Relaxed point defects in Ba8HfTi7O24 (I4mm)

Each is one defect in a periodic cell, named by the atoms that it adds and removes. Nearby atoms may have rearranged, and its site needn't be the most stable one. Unless it was free, the lattice is the bulk crystal's, which may come from another functional.

Fe in place of one Ti atom (Ba16FeHf2O48Ti13, charge -2, atomic moments summing to 4 μB), loosely relaxed in r2SCAN:
80
Lattice="4.0022 -4.0022 8.2039 -4.0022 4.0022 8.2039 -8.0045 -8.0045 0" pbc="T T T"
O -0.006 0 0.084
Ti -7.95 -8.019 1.976
O -6.033 -8.006 2.024
Hf -4.003 -4.004 2.029
Ba -6.005 -9.997 4.11
Ba -9.991 -6.014 4.113
Ba -6.014 -6.025 4.11
O -4.001 -4.003 4.053
Ba -6.007 -1.992 4.124
Ba -1.974 -1.988 4.113
O -0.005 0.001 4.107
O -3.998 -9.904 6.094
O -6.001 -7.993 6.092
O -7.99 -6.001 6.096
O -3.999 -5.987 6.08
O -9.899 -4.001 6.093
O -5.987 -3.999 6.079
O -2.017 -4.005 6.081
O 1.901 -4.006 6.095
O -4.003 -2.017 6.082
O -0.009 -2.002 6.096
O -2.003 -0.016 6.095
Ti 0.008 -0.007 6.094
O -4.003 1.897 6.095
Ti -4.004 -8.033 6.221
Ti -8.024 -4.017 6.222
Ti -3.999 -4.006 6.161
Ti 0.03 -3.998 6.225
Ti -3.986 0.024 6.222
Ba -5.963 -10.043 8.144
O -3.995 -7.991 8.084
O -7.992 -3.997 8.086
O -4.005 -4.001 8.093
O -0.014 -4.011 8.088
O -4.008 -0.018 8.086
O 0 0.001 8.081
Ba -2.033 2.032 8.138
Ba -5.968 -5.977 8.155
Ba -2.031 -5.974 8.16
Ba -5.967 -2.037 8.159
Ba -2.022 -2.033 8.159
O -4.011 -9.996 10.228
O -5.945 -8.004 10.156
O -2.059 -8.003 10.155
O -4.013 -5.986 10.195
O -0.014 -5.95 10.161
O -8.022 -5.944 10.16
O -6.025 -4.002 10.19
O -2.042 -4.004 10.189
O 1.968 -4.004 10.225
O -8.022 -2.057 10.159
O -0.014 -2.062 10.162
O -4.014 -2.005 10.195
O -5.953 0.001 10.156
O -2.066 0.002 10.157
Hf 0 -0.002 10.196
O -4.01 2.003 10.23
Ti -4 -8.017 10.322
Ti -7.944 -4.003 10.32
Ti -3.951 -4.014 10.302
Ti 0.051 -4.003 10.322
Ti -4.004 -0.015 10.324
O -8.003 -8.002 12.23
O -3.99 -7.994 12.178
O -7.995 -3.991 12.177
O -4.005 -4.001 12.184
O -0.011 -4.016 12.179
O -4.012 -0.011 12.179
Ba -5.992 -6.003 12.329
Ba -5.983 -2.015 12.33
Ba -1.993 -2.008 12.328
O -3.991 -5.978 14.286
O -5.981 -3.991 14.285
O -2.025 -4.014 14.284
O -4.01 -2.021 14.289
Fe 0.002 -0.003 14.251
Ti -3.995 -4.007 14.392
O -4.001 -4.002 16.284
Ba -6.038 -6.048 16.352
Ba -1.949 -1.964 16.355

Fe in place of one Ti atom (Ba16FeHf2O48Ti13, charge +2, atomic moments summing to 2 μB), loosely relaxed in r2SCAN:
80
Lattice="4.0022 -4.0022 8.2039 -4.0022 4.0022 8.2039 -8.0045 -8.0045 0" pbc="T T T"
Hf -4.005 -4.008 2.034
Ti -7.952 -7.947 2.117
O -0.002 -0.004 3.979
Ba -6.013 -9.97 4.124
Ba -9.98 -5.99 4.132
Ba -6.019 -5.984 4.136
O -4.014 -4.022 4.08
Ba -6.009 -1.996 4.142
Ba -1.981 -1.961 4.121
O -6.044 -8.027 6.085
O -8.018 -6.045 6.08
O -4.015 -6.045 6.085
O -9.877 -4.037 6.066
O -6.168 -4.038 6.064
O -2.009 -4.018 6.082
O -8.019 -2.169 6.079
O -4.027 -2.052 6.076
O -0.007 -2.043 6.086
O -2.032 -0.029 6.079
Ti -7.949 -7.927 6.198
Ti -3.943 -7.944 6.239
Fe -8.006 -3.957 6.181
Ti -3.904 -3.945 6.154
Ti 0.02 -3.906 6.221
Ti -3.941 0.056 6.22
O -8.01 -4.023 7.935
O -4.019 -4.014 8.043
O 0.002 -4 8.044
O -4 -8.005 8.075
Ba -10.02 -5.945 8.135
Ba -5.972 -5.937 8.14
Ba -5.977 -2.032 8.124
O -4.011 -0.011 8.056
O -0.005 0.004 8.079
Ba -5.959 -9.999 8.173
Ba -2.02 -5.96 8.175
Ba -2.03 -1.998 8.173
O -4.009 -10.058 10.187
Hf -7.999 -7.997 10.245
O -5.949 -8.021 10.163
O -2.065 -8.028 10.168
O -4.015 -6.028 10.198
O -0.014 -5.954 10.169
O -8.025 -5.932 10.159
O -10.028 -4.018 10.185
O -6.041 -4.016 10.189
O -2.055 -4.016 10.191
O 1.982 -4.017 10.183
O -8.018 -2.084 10.158
O -4.021 -2.063 10.202
O -0.02 -2.063 10.171
O -5.949 -0.028 10.175
O -2.063 -0.021 10.176
O -4.011 1.969 10.197
Ti -3.999 -7.947 10.329
Ti -3.965 -3.966 10.333
Ti 0.061 -3.997 10.346
Ti -3.999 0.062 10.338
Ti -7.961 -3.999 10.413
O -4.005 -8.019 12.182
O -8.006 -4.007 12.217
O -4.019 -4.025 12.21
O -0.004 -4.008 12.181
O -3.999 -0.004 12.194
O -7.993 -8.003 12.287
Ba -5.973 -6.009 12.344
Ba -5.975 -2 12.324
Ba -1.991 -2.008 12.319
O -8 -6.047 14.293
O -6.019 -4.034 14.286
O -2.067 -4.036 14.274
O -4.009 -2.043 14.293
O -0.004 -2.044 14.282
O -1.992 -0.012 14.287
Ti -3.956 -3.877 14.389
Ti -0.06 0.057 14.363
O -7.991 -8.015 16.253
Ba -6.007 -6.034 16.342
O -4.008 -4.017 16.274
Ba -1.949 -1.967 16.371

Fe in place of one Ti atom (Ba16FeHf2O48Ti13, charge +4, atomic moments summing to 3.7 μB), loosely relaxed in r2SCAN:
80
Lattice="4.0022 -4.0022 8.2039 -4.0022 4.0022 8.2039 -8.0045 -8.0045 0" pbc="T T T"
O -6.173 -8.001 1.986
O -8.004 -6.157 1.996
Hf -4 -4.002 2.048
O -0.001 -1.829 1.997
O -1.84 0.002 1.987
Fe -8.007 -7.999 2.141
O -8.006 -7.999 3.91
Ba -6.021 -9.97 4.089
Ba -6.012 -6.028 4.097
Ba -1.991 -6.019 4.129
O -4.001 -3.999 4.084
Ba -6.007 -1.983 4.129
Ba -1.983 -1.97 4.091
Ba -1.982 1.974 4.091
O -6.026 -8.002 6.084
O -8.004 -6.018 6.085
O -4.005 -6.015 6.093
O -6.017 -4.005 6.089
O -2 -4.002 6.085
O -4.003 -1.994 6.093
O -0.006 -1.978 6.08
O -1.986 -0.003 6.084
Ti -4 -8.013 6.235
Ti -8.006 -4.014 6.224
Ti -3.993 -3.999 6.169
Ti 0.018 -4.004 6.218
Ti -3.992 0.012 6.237
Ti 0.003 -0.006 6.264
O 0.01 -3.999 8.049
O -4.004 -8.017 8.069
O -8.016 -4.006 8.055
O -4.003 -4.004 8.072
O -3.999 0.012 8.072
O -0.003 -0.001 8.092
Ba -5.953 -10.048 8.182
Ba -5.966 -5.983 8.176
Ba -2.026 -5.987 8.173
Ba -5.972 -2.024 8.173
Ba -2.035 -2.032 8.174
Ba -2.052 2.04 8.185
O -5.933 -8.028 10.171
O -2.071 -8.031 10.17
O -4.001 -6.001 10.197
O -8.03 -5.933 10.162
O 0.027 -5.933 10.161
O -5.998 -4.004 10.185
O -2.004 -4.005 10.183
O -8.03 -2.071 10.161
O 0.023 -2.071 10.162
O -4.002 -2.003 10.197
O -5.93 0.028 10.171
O -2.073 0.028 10.171
Ti -4 -7.898 10.332
Ti -7.888 -4.001 10.335
Ti -3.997 -4.009 10.324
Ti -0.108 -4.005 10.337
Ti -4.002 -0.12 10.328
Hf 0 -0.001 10.262
O -4.001 -4.002 12.145
O -3.997 -8.006 12.168
O -8.003 -3.997 12.163
O 0 -4.007 12.164
O -4.008 0.005 12.168
Ba -5.989 -5.983 12.324
Ba -2.007 -2.021 12.328
O -0.002 0.003 12.281
Ti -7.994 -8.001 14.348
O -5.99 -8.008 14.267
O -8.009 -5.983 14.272
O -4.002 -5.99 14.291
O -5.998 -4.002 14.291
O -2.013 -4.005 14.294
O -4.006 -2.008 14.291
O -0.001 -2.023 14.276
O -2.025 0 14.267
Ti -3.996 -4.008 14.434
O -0.003 0.002 16.201
O -4.002 -4.002 16.285
Ba -6.047 -6.044 16.386
Ba -1.954 -1.966 16.393

Fe in place of one Ti atom (Ba16FeHf2O48Ti13, charge +1, atomic moments summing to 2.8 μB), loosely relaxed in r2SCAN:
80
Lattice="4.0022 -4.0022 8.2039 -4.0022 4.0022 8.2039 -8.0045 -8.0045 0" pbc="T T T"
Hf -4.001 -4.006 2.033
Ti -7.933 -7.937 2.109
O 0.002 -0.004 3.989
Ba -6.004 -9.974 4.11
Ba -9.988 -6.009 4.096
Ba -6.014 -5.987 4.112
O -4.018 -4.024 4.09
Ba -1.964 -1.963 4.093
O -6.044 -8.014 6.083
O -8.046 -6.034 6.065
O -4.018 -6.038 6.083
O -6.218 -4.038 6.057
O -2.018 -4.017 6.083
Ti -3.861 -3.948 6.15
O -8.051 -2.18 6.071
O -4.028 -2.057 6.073
O -0.006 -2.026 6.085
O -2.033 -0.033 6.076
Ti -7.944 -7.929 6.19
Ti -3.938 -7.935 6.236
Fe -8.001 -3.963 6.164
Ti 0.088 -3.899 6.218
Ti -3.938 0.056 6.216
O -8.04 -4.027 7.916
O -4.02 -4.016 8.05
O 0.005 -4.002 8.05
O -8.009 -7.998 8.073
O -3.999 -8 8.074
Ba -5.976 -2.041 8.149
O -4.013 -0.021 8.056
Ba -5.947 -10.005 8.191
Ba -10.02 -5.955 8.17
Ba -2.013 -5.956 8.203
Ba -5.974 -5.931 8.165
Ba -2.015 -2.007 8.195
Ba -5.942 2.039 8.19
O -4.012 -10.065 10.197
Hf -8 -7.997 10.241
O -5.952 -8.026 10.168
O -2.067 -8.028 10.183
O -4.02 -6.046 10.208
O -0.016 -5.961 10.172
O -8.03 -5.937 10.162
O -10.034 -4.023 10.19
O -6.055 -4.019 10.192
O -2.06 -4.024 10.193
O 1.975 -4.023 10.188
O -8.023 -2.079 10.16
O -4.022 -2.069 10.202
O -0.02 -2.064 10.171
O -5.954 -0.032 10.176
O -2.063 -0.028 10.172
O -4.013 1.957 10.199
Ti -4.001 -7.931 10.33
Ti 0.078 -4 10.335
Ti -3.943 -3.942 10.32
Ti -3.996 0.07 10.336
Ti -7.948 -3.995 10.407
O -4.031 -8.025 12.208
O -8.004 -4.001 12.224
O -4.019 -4.021 12.222
O -0.006 -4.016 12.185
O -3.998 -0.007 12.2
O -8.001 -8.003 12.283
Ba -5.973 -5.985 12.314
Ba -2.008 -5.99 12.322
Ba -5.961 -1.995 12.292
Ba -1.983 -2.002 12.298
O -5.982 -8.044 14.263
O -8.005 -6.037 14.295
O -6.022 -4.026 14.286
O -2.072 -4.043 14.275
O -0.016 -2.055 14.283
O -4.008 -2.039 14.294
O -2.018 -0.016 14.288
Ti -7.956 -7.934 14.365
Ti -3.954 -3.87 14.381
O -4.01 -4.018 16.273
O 0.008 -0.009 16.263
Ba -6 -6.024 16.378

Fe in place of one Ti atom (Ba16FeHf2O48Ti13, atomic moments summing to 3.9 μB), loosely relaxed in r2SCAN:
80
Lattice="4.0022 -4.0022 8.2039 -4.0022 4.0022 8.2039 -8.0045 -8.0045 0" pbc="T T T"
Hf -4.007 -4.003 2.044
Ti -7.925 -7.956 2.104
O 0.002 -0.037 3.968
Ba -6.005 -9.988 4.111
Ba -9.967 -6.016 4.118
Ba -6.027 -5.996 4.125
O -4.024 -4.014 4.093
Ba -1.962 -1.98 4.105
O -6.032 -8.049 6.084
O -2.061 -7.96 6.088
O -8.04 -6.15 6.063
O -4.054 -6.001 6.088
O -6.21 -4.003 6.071
O -2.044 -4.009 6.092
O -0.013 -2.057 6.07
O -4.05 -2.026 6.079
O -2.051 -0.059 6.078
Ti -7.937 -7.999 6.194
Ti -3.948 -7.98 6.236
Fe -8.017 -3.984 6.166
Ti -3.9 -3.989 6.154
Ti 0.077 -3.999 6.228
Ti -3.938 0.007 6.215
O -8.031 -4 7.966
O -4.009 -8 8.079
O -4.026 -4.011 8.054
O 0.008 -4.005 8.066
Ba -5.982 -2.049 8.149
O -4.009 -0.013 8.054
O 0.002 -0.032 8.089
Ba -5.95 -10.025 8.189
Ba -10.006 -5.968 8.153
Ba -2.007 -5.976 8.191
Ba -5.985 -5.943 8.16
Ba -2.007 -2.018 8.183
Ba -5.949 2.022 8.181
O -4.014 -10.063 10.199
Hf -7.993 -8.007 10.244
O -5.949 -8.033 10.172
O -2.071 -8.029 10.183
O -4.023 -6.041 10.198
O -0.025 -5.957 10.188
O -8.025 -5.948 10.163
O -10.039 -4.025 10.18
O -6.056 -4.015 10.182
O -2.06 -4.018 10.177
O 1.968 -4.027 10.188
O -8.03 -2.071 10.164
O -0.018 -2.069 10.185
O -4.021 -2.042 10.167
O -5.96 -0.025 10.178
O -2.055 -0.025 10.17
O -4.011 1.962 10.173
Ti -4.003 -7.93 10.338
Ti 0.08 -4.005 10.338
Ti -3.941 -3.931 10.305
Ti -3.994 0.058 10.321
Ti -7.944 -3.997 10.373
O -4.025 -8.003 12.216
O -8.011 -4 12.202
O -4.011 -3.975 12.17
O -0.006 -4.008 12.191
O -3.996 -0.004 12.174
O -7.99 -7.998 12.289
Ba -5.964 -5.972 12.322
Ba -2.017 -5.985 12.329
Ba -5.958 -2.008 12.308
Ba -1.995 -2.01 12.312
O -5.929 -8.004 14.273
O -7.985 -6.017 14.296
O -4.041 -5.865 14.265
O -2.037 -3.97 14.283
O -4.019 -1.964 14.275
O 0.022 -2.008 14.285
O -1.986 -0.008 14.294
Ti -7.977 -7.992 14.364
Ti -3.939 -4.001 14.401
O -7.985 -8.009 16.26
O -4.004 -3.974 16.298
Ba -6.001 -6.028 16.373

Fe in place of one Ti atom (Ba16FeHf2O48Ti13, charge -3, atomic moments summing to 3.1 μB), loosely relaxed in r2SCAN:
80
Lattice="4.0022 -4.0022 8.2039 -4.0022 4.0022 8.2039 -8.0045 -8.0045 0" pbc="T T T"
Hf -4.001 -3.995 2.026
Ti -7.97 -7.998 2.067
O -0.009 -0.016 3.988
Ba -6.006 -9.989 4.116
O -4.004 -8.004 4.121
Ba -9.967 -6.008 4.117
Ba -6.014 -6.022 4.099
O -3.994 -3.987 4.08
Ba -1.976 -1.993 4.13
O -6.025 -8.017 6.093
Ti -3.997 -8.009 6.114
O -8.006 -6.107 6.094
O -4.001 -5.989 6.102
Fe -8.001 -4.003 6.093
O -5.937 -4.004 6.101
Ti -4.03 -4.014 6.146
O -1.978 -3.999 6.091
O -4.003 -1.982 6.092
O -0.004 -2.03 6.077
O -2.01 -0.01 6.077
Ti -7.993 -7.981 6.164
Ti 0.003 -4.004 6.23
Ti -3.998 -0.003 6.213
Ba -5.965 -10.033 8.138
O -4.005 -8.004 8.074
Ba -10.01 -5.964 8.136
Ba -5.979 -5.98 8.128
Ba -2.027 -5.985 8.136
O -3.997 -3.997 8.122
O -0.003 -4.002 8.1
Ba -5.985 -2.044 8.133
Ba -2.028 -2.038 8.148
O -4.003 0 8.072
O -0.009 -0.021 8.111
O -8.006 -4 8.307
O -4.009 -10.038 10.177
O -5.959 -8.011 10.156
O -2.052 -8.01 10.153
O -8.009 -5.965 10.242
O -4.009 -5.985 10.177
O -0.014 -5.947 10.185
O -10.044 -4.011 10.223
Ti -7.964 -4.003 10.169
O -6.004 -4.003 10.226
O -2.026 -4.003 10.196
O 1.977 -4.009 10.197
O -0.013 -2.062 10.185
O -8.014 -2.043 10.242
O -4.01 -2.002 10.178
O -5.953 -0.003 10.161
O -2.057 -0.004 10.159
Hf -0.004 -0.008 10.233
O -4.01 1.992 10.181
Ti -4.002 -7.997 10.261
Ti -3.968 -3.999 10.268
Ti 0.037 -4.003 10.325
Ti -4.001 0.004 10.312
O -4.003 -8.005 12.115
O -3.995 -3.992 12.195
O -0.003 -4.002 12.188
O -4.002 0.001 12.16
Ba -5.987 -5.983 12.305
Ba -2.025 -6.002 12.323
Ba -5.985 -2.02 12.318
Ba -2.022 -2.007 12.332
O -0.006 -0.018 12.285
O -6.066 -8.008 14.303
O -8.003 -6.017 14.309
O -3.998 -5.901 14.298
O -5.983 -3.989 14.296
O -1.992 -3.989 14.282
O -3.997 -1.971 14.28
O 0.003 -2.018 14.295
O -2.023 -0.004 14.295
Ti -7.972 -7.999 14.352
Ti -4.007 -4.028 14.362
Ba -6.023 -6.03 16.332
O -3.989 -3.991 16.315
O -0.008 -0.013 16.325
Ba -1.972 -1.967 16.354

Fe in place of one Ti atom (Ba16FeHf2O48Ti13, charge +3, atomic moments summing to 4.6 μB), loosely relaxed in r2SCAN:
80
Lattice="4.0022 -4.0022 8.2039 -4.0022 4.0022 8.2039 -8.0045 -8.0045 0" pbc="T T T"
Hf -4 -4.005 2.039
Ti -7.964 -7.952 2.122
O -8.004 -7.999 3.981
Ba -6.01 -9.975 4.11
Ba -9.994 -6 4.099
Ba -6.008 -5.988 4.109
O -4.019 -4.02 4.081
Ba -6 -1.995 4.111
Ba -1.984 -1.964 4.102
O -6.049 -8.006 6.085
O -8.022 -6.003 6.078
O -4.014 -6.045 6.082
O -9.894 -4.038 6.066
O -6.184 -4.039 6.062
O -2.003 -4.011 6.079
Ti -3.881 -3.95 6.149
O -8.024 -2.208 6.079
O -4.025 -2.044 6.072
O -0.004 -2.015 6.086
O -2.015 -0.01 6.078
Ti -7.966 -7.96 6.206
Ti -3.944 -7.953 6.238
Fe -8.009 -4.001 6.184
Ti 0.03 -3.905 6.223
Ti -3.957 0.046 6.221
O -8.016 -4.036 7.931
O -4.019 -4.012 8.03
O 0.002 -3.994 8.036
O -4.011 -0.012 8.048
O -8.011 -7.99 8.071
O -3.996 -8.006 8.066
Ba -5.958 -10.008 8.188
Ba -10.035 -5.954 8.172
Ba -2.021 -5.954 8.188
Ba -5.959 -5.944 8.168
Ba -5.966 -2.038 8.153
Ba -2.032 -2.006 8.19
O -4.005 -10.054 10.188
O -5.949 -8.018 10.163
O -2.062 -8.026 10.167
O -4.011 -6.026 10.205
O -0.013 -5.952 10.165
O -8.018 -5.932 10.161
O -10.023 -4.014 10.19
O -6.034 -4.015 10.194
O -2.05 -4.016 10.194
O 1.987 -4.013 10.184
O -8.014 -2.082 10.155
O -4.018 -2.06 10.208
O -0.018 -2.061 10.166
O -5.947 -0.028 10.173
O -2.064 -0.02 10.173
O -4.01 1.974 10.2
Hf -8.001 -7.997 10.251
Ti -3.998 -7.955 10.336
Ti -3.969 -3.966 10.342
Ti 0.052 -3.997 10.344
Ti -4 0.06 10.349
Ti -7.97 -3.999 10.414
O -4.01 -8.026 12.188
O -8.004 -4.005 12.218
O -4.015 -4.025 12.217
O -0.005 -4.008 12.177
O -3.999 0 12.199
O -7.99 -8.001 12.284
Ba -5.979 -6.002 12.314
Ba -5.978 -1.993 12.31
Ba -1.989 -2.001 12.306
O -7.997 -6.037 14.29
O -6.007 -4.041 14.285
O -2.061 -4.048 14.274
O -4.006 -2.035 14.295
O -0.003 -2.042 14.282
O -1.998 -0.005 14.285
Ti -3.962 -3.863 14.394
Ti -0.062 0.049 14.361
O -7.99 -8.012 16.24
O -4.006 -4.024 16.271
Ba -6.017 -6.036 16.37
Ba -1.953 -1.961 16.39

Fe in place of one Ti atom (Ba16FeHf2O48Ti13, charge -1, atomic moments summing to 4.9 μB), loosely relaxed in r2SCAN:
80
Lattice="4.0022 -4.0022 8.2039 -4.0022 4.0022 8.2039 -8.0045 -8.0045 0" pbc="T T T"
O -0.006 0.003 0.08
Ti -7.934 -8.054 1.978
O -6.042 -7.999 2.023
Hf -4.005 -4.001 2.037
O -0.011 -1.979 2.027
Ba -6.005 -9.995 4.094
Ba -6.012 -6.031 4.109
O -4.001 -4.005 4.064
Ba -6 -1.999 4.118
Ba -1.973 -1.986 4.109
O -0.006 0.003 4.113
Ba -1.971 1.97 4.106
Ti -7.967 -8.032 6.096
O -6.012 -8.001 6.089
O -7.999 -5.989 6.095
O -4.007 -6 6.083
O -6.011 -3.995 6.078
O -2.016 -4 6.081
O 1.943 -4.003 6.094
O -4.012 -1.993 6.082
O -0.009 -1.996 6.094
O -2.023 -0.005 6.091
Ti -3.972 -8.029 6.218
Ti -8.006 -4.032 6.221
Ti -3.988 -4.008 6.16
Ti 0.035 -4.022 6.223
Ti -3.967 0.009 6.215
O -3.998 -7.998 8.065
O -8.002 -3.993 8.071
O -4.007 -3.999 8.071
O -0.008 -4.007 8.071
O -4.011 -0.003 8.065
O -0.001 -0.001 8.081
Ba -2.017 2.016 8.143
Ba -5.959 -10.041 8.153
Ba -5.969 -5.981 8.159
Ba -2.025 -5.979 8.17
Ba -5.96 -2.041 8.164
Ba -2.02 -2.031 8.162
O -4.012 -9.974 10.229
O -5.947 -7.992 10.163
O -2.061 -7.99 10.16
O -4.016 -5.964 10.19
O -8.022 -5.942 10.166
O -0.021 -5.947 10.166
O -6.036 -3.992 10.185
O -2.055 -3.995 10.184
O 1.955 -3.997 10.225
O -8.024 -2.054 10.165
O -0.02 -2.059 10.167
O -4.018 -1.982 10.191
O -5.954 0.012 10.161
O -2.066 0.011 10.164
Hf 0 -0.001 10.186
Ti -3.998 -8.053 10.333
Ti -7.933 -4.004 10.329
Ti -3.942 -4.044 10.307
Ti 0.067 -4.005 10.331
Ti -4.003 -0.048 10.332
O -4 -7.989 12.185
O -7.997 -3.998 12.185
O -4.008 -3.997 12.185
O -0.017 -4.004 12.188
O -4.009 -0.01 12.185
Ba -5.983 -5.996 12.318
Ba -5.982 -2.023 12.328
Ba -1.999 -2.022 12.314
O 0.002 -0.002 12.251
Fe -7.984 -8.013 14.235
O -5.952 -7.998 14.297
O -8.008 -5.96 14.301
O -4.001 -5.971 14.286
O -6.006 -3.995 14.284
O -2.036 -4 14.282
O -4.014 -2.003 14.288
O -0.008 -2.038 14.301
Ti -3.975 -4.021 14.393
O -4.002 -4.001 16.279
Ba -6.033 -6.045 16.363
Ba -1.951 -1.973 16.367

One interstitial Cl atom (Ba16ClHf2O48Ti14, charge -1), loosely relaxed in r2SCAN:
81
Lattice="4.0022 -4.0022 8.2039 -4.0022 4.0022 8.2039 -8.0045 -8.0045 0" pbc="T T T"
Ti -7.997 -7.972 1.946
O -0.087 -2.03 2.035
O -6.138 -8.094 2.089
O -4.046 -6.089 2.113
Hf -4.048 -3.989 2.06
Ba -6.073 -6.231 3.973
O -0.052 -3.969 4.048
O -3.759 -3.989 4.065
O -4.012 -8.023 4.182
Ba -1.988 -5.959 4.201
Ba 1.913 -1.989 4.164
Ba -2.031 -1.948 4.157
O -0.065 -0.023 4.179
O -5.941 -3.967 4.849
Ti -7.529 -3.965 5.861
Ti -4.312 -3.944 5.965
O -7.894 -2.133 6.033
Ti -8.087 -7.908 6.12
O -7.924 -5.984 6.056
O -4.086 -6.001 6.136
O 1.907 -4.015 6.148
O -4.1 -2.063 6.098
O -2.019 0.031 6.136
O -4.078 -10.013 6.166
O -6.008 -8.021 6.158
O -2.021 -8.024 6.166
O -0.036 -6.045 6.176
O -1.962 -4.006 6.176
O -0.039 -1.991 6.174
Ti -4.105 0.082 6.201
Ti -4.101 -7.926 6.258
Ti -0.081 -3.894 6.283
O -5.941 -4.016 6.997
O -4.046 -7.983 8.14
O -4.044 -0.009 8.067
Ba -2.144 -9.908 8.154
O -8.062 -7.938 8.152
Ba 1.943 -5.955 8.19
Ba -2.059 -5.92 8.18
Cl -8.214 -4.02 8.194
O -0.035 -3.97 8.173
O 3.926 -4.019 8.239
Ba -2.084 -1.991 8.158
Ba 1.961 -1.998 8.186
Ba -2.183 1.935 8.173
Ba -5.978 -6.09 8.314
Ba -5.984 -1.868 8.251
O -3.939 -3.98 8.384
O -4.056 -10.073 10.215
O -6.007 -8.052 10.219
O -2.107 -8.037 10.2
O -0.074 -5.934 10.198
O 1.922 -4.005 10.247
Ti -3.97 -3.881 10.192
O -0.054 -2.031 10.221
O -5.982 0.021 10.185
O -2.122 0.003 10.216
Hf -0.058 0.021 10.241
Ti -4.029 -7.936 10.33
O -4.042 -6.048 10.278
Ti 0.039 -3.951 10.316
O -2.056 -3.915 10.26
O -4.074 -1.988 10.292
O -8.032 -5.938 10.353
O -6.057 -4.016 10.354
Ti -4.07 0.078 10.399
Ti -7.887 -4.014 10.561
O -4.175 -8.055 12.182
Ba -2.032 -5.706 12.184
O -0.009 -3.958 12.237
Ba -2.072 -1.958 12.348
Ba 1.98 -1.987 12.333
O -0.094 -0.001 12.336
Ba -5.964 -6.012 12.414
O -4.053 -3.973 12.393
O -6.216 -8.032 14.321
Ti -8.022 -7.932 14.296
O -2.019 -3.985 14.331
Ti -4.068 -3.909 14.343
O -0.082 -2.044 14.335
O -4.041 -4.053 16.34

One interstitial Cl atom (Ba16ClHf2O48Ti14, charge +1), loosely relaxed in r2SCAN:
81
Lattice="4.0022 -4.0022 8.2039 -4.0022 4.0022 8.2039 -8.0045 -8.0045 0" pbc="T T T"
Cl -1.198 -1.198 1.993
Ti -7.656 -7.661 2.143
Hf -3.971 -3.974 2.051
O -7.863 -7.865 3.98
Ba -2.017 -6.024 4.15
O -3.985 -3.986 4.094
Ba -6.018 -2.021 4.149
Ba 1.994 -2.012 4.135
Ba -2.009 1.988 4.135
Ba -5.929 -5.933 4.189
Ba -2.092 -2.097 4.403
O -5.984 -7.978 6.103
O -7.983 -5.976 6.105
O -3.994 -5.977 6.121
O -5.981 -3.99 6.117
O -1.993 -4.017 6.148
O -4.02 -1.987 6.148
O 0.014 -1.949 6.078
O -1.964 0.015 6.076
Ti -4.057 -8.067 6.234
Ti -8.057 -4.077 6.235
Ti -4.072 -4.082 6.243
Ti -0.062 -4.066 6.216
Ti -4.042 -0.073 6.216
Ti -0.016 -0.036 6.201
O -0.034 -4.013 8.036
O -4.014 -0.031 8.034
O -8 -8 8.079
O -3.992 -7.987 8.067
O -7.986 -3.993 8.069
O -4.023 -4.023 8.123
Ba -6.004 -6.009 8.202
Ba -2.037 -5.999 8.18
Ba -5.993 -2.042 8.181
Ba -2.039 -2.044 8.214
Ba 1.999 -2.036 8.164
Ba -2.032 1.992 8.167
O -3.919 -9.896 10.172
O -5.936 -8.026 10.184
O -2.034 -7.956 10.186
O -4.023 -5.996 10.209
O -8.022 -5.939 10.189
O 0.016 -5.915 10.173
O -5.994 -4.025 10.206
O -2.073 -4.023 10.204
O -9.892 -3.923 10.168
O 1.757 -3.716 10.192
O -4.021 -2.073 10.208
O -0.094 -2.053 10.202
O -7.952 -2.036 10.191
O -2.051 -0.095 10.197
O -5.912 0.016 10.167
O -3.714 1.759 10.2
Ti -4.013 -4.016 10.335
Hf -0.008 -0.012 10.274
Ti -3.988 -7.907 10.355
Ti -7.903 -3.993 10.354
Ti -0.134 -4.011 10.383
Ti -4.008 -0.135 10.387
O -3.989 -7.988 12.199
O -7.988 -3.989 12.199
O -4.023 -4.023 12.212
O -0.062 -4.023 12.234
O -4.024 -0.061 12.238
O -7.99 -7.99 12.307
Ba -6.025 -6.028 12.336
Ba -2.011 -2.015 12.323
O -5.958 -7.988 14.3
O -7.992 -5.953 14.302
O -4.001 -5.975 14.283
Ti -4.078 -4.098 14.337
O -5.98 -3.997 14.281
O -1.998 -4.025 14.251
O -4.026 -1.984 14.256
O 0.011 -1.968 14.31
O -1.975 0.015 14.309
Ti -0.034 -0.047 14.404
Ba -2.118 -2.125 16.027
O -7.925 -7.927 16.294
Ba -5.972 -5.977 16.332
O -4.008 -4.009 16.259
